Computed properties of Ni6In2C (Fm-3m)

This crystal was built from Ni6Zn2C (Fm-3m; itself a constructed crystal) by replacing Zn by In.

Method
Structure relaxed by r2SCAN in our DFT code. Relaxed separately: the hybrid HSE06 (our DFT code) and PBEsol (our DFT code).

Computing times, on virtual CPUs of a shared AMD EPYC server
Method | k-points | One run
r2SCAN (our DFT code) | 8×8×8 | 28 s on 1 CPU
PBEsol (our DFT code) | 8×8×8 | 21 s on 1 CPU
MS-PBEl (VASP) | 8×8×8 | not given
revTPSS (VASP) | 8×8×8 | not given
HSEsol (our DFT code) | 8×8×8 | 42 s on 8 CPUs
HSE06 (our DFT code) | 8×8×8 | 43 s on 8 CPUs
PBEsol+DMFT (w2dynamics) | 14×14×14 | not given
One run is the wall time to compute the 9-atom cell from scratch, at fixed geometry with those k-points, plus any analysis of its bands, orbitals and charges, which differs between methods. DMFT's k-points and times are for primitive cells, which can have fewer atoms, and one run covers its bands and all the iterations of its loop.

The properties listed below are for a state with no moment on Ni. The formation energy's elemental references include diamond-cubic C. The resistivity is only the part that phonons cause in a perfect, ordered crystal, by the Boltzmann equation with harmonic phonons and no thermal expansion. In tests, half of 74 compounds measured 1.1 to 2 times r2SCAN's value, or 1.2 to 2.1 times PBEsol's, in part from their defects. A quarter measured more, carbides often several times as much, and a few about a third less than was computed. HSE06 tends to make a metal's bands too wide and its moments too large, so a GGA is often nearer to measurement.

Structure
The crystal is cubic (Fm-3m). Its primitive cell in extended XYZ format, in Å:
9
Lattice="0 3.7596 3.7596 3.7596 0 3.7596 3.7596 3.7596 0" pbc="T T T"
C 0 0 0
Ni 1.897 3.76 3.76
Ni 5.622 3.76 3.76
Ni 3.76 1.897 3.76
Ni 3.76 5.622 3.76
Ni 3.76 3.76 1.897
Ni 3.76 3.76 5.622
In 1.88 1.88 1.88
In 5.639 5.639 5.639

Properties
Formation energy (eV/atom): r2SCAN gives −0.122, HSE06 gives −0.118, PBEsol gives −0.160
Volume per atom (Å³): r2SCAN gives 11.81, HSE06 gives 11.82, PBEsol gives 11.67
Resistivity from phonons at 300 K (mean over directions), in μΩ cm: r2SCAN gives 18.6, PBEsol gives 17.9
Bulk modulus (GPa): HSE06 gives 168, PBEsol gives 185

It has no band gap in r2SCAN, and the states at the Fermi level are mainly Ni d. It has none in HSEsol or HSE06 either. Dynamical mean-field theory (PBEsol+DMFT in w2dynamics; U = 8.5 eV and J = 0.93 eV on Ni d) describes the paramagnet at 600 K. Such results depend on U and J. The paramagnet is a Fermi liquid. It has a mass enhancement of 1.3 and no large unscreened d moment.

Stability
At 0 K, r2SCAN finds no imaginary vibration in a supercell of 72 atoms, though the machine-learned potential PET-OMat-S finds almost no stiffness against one strain.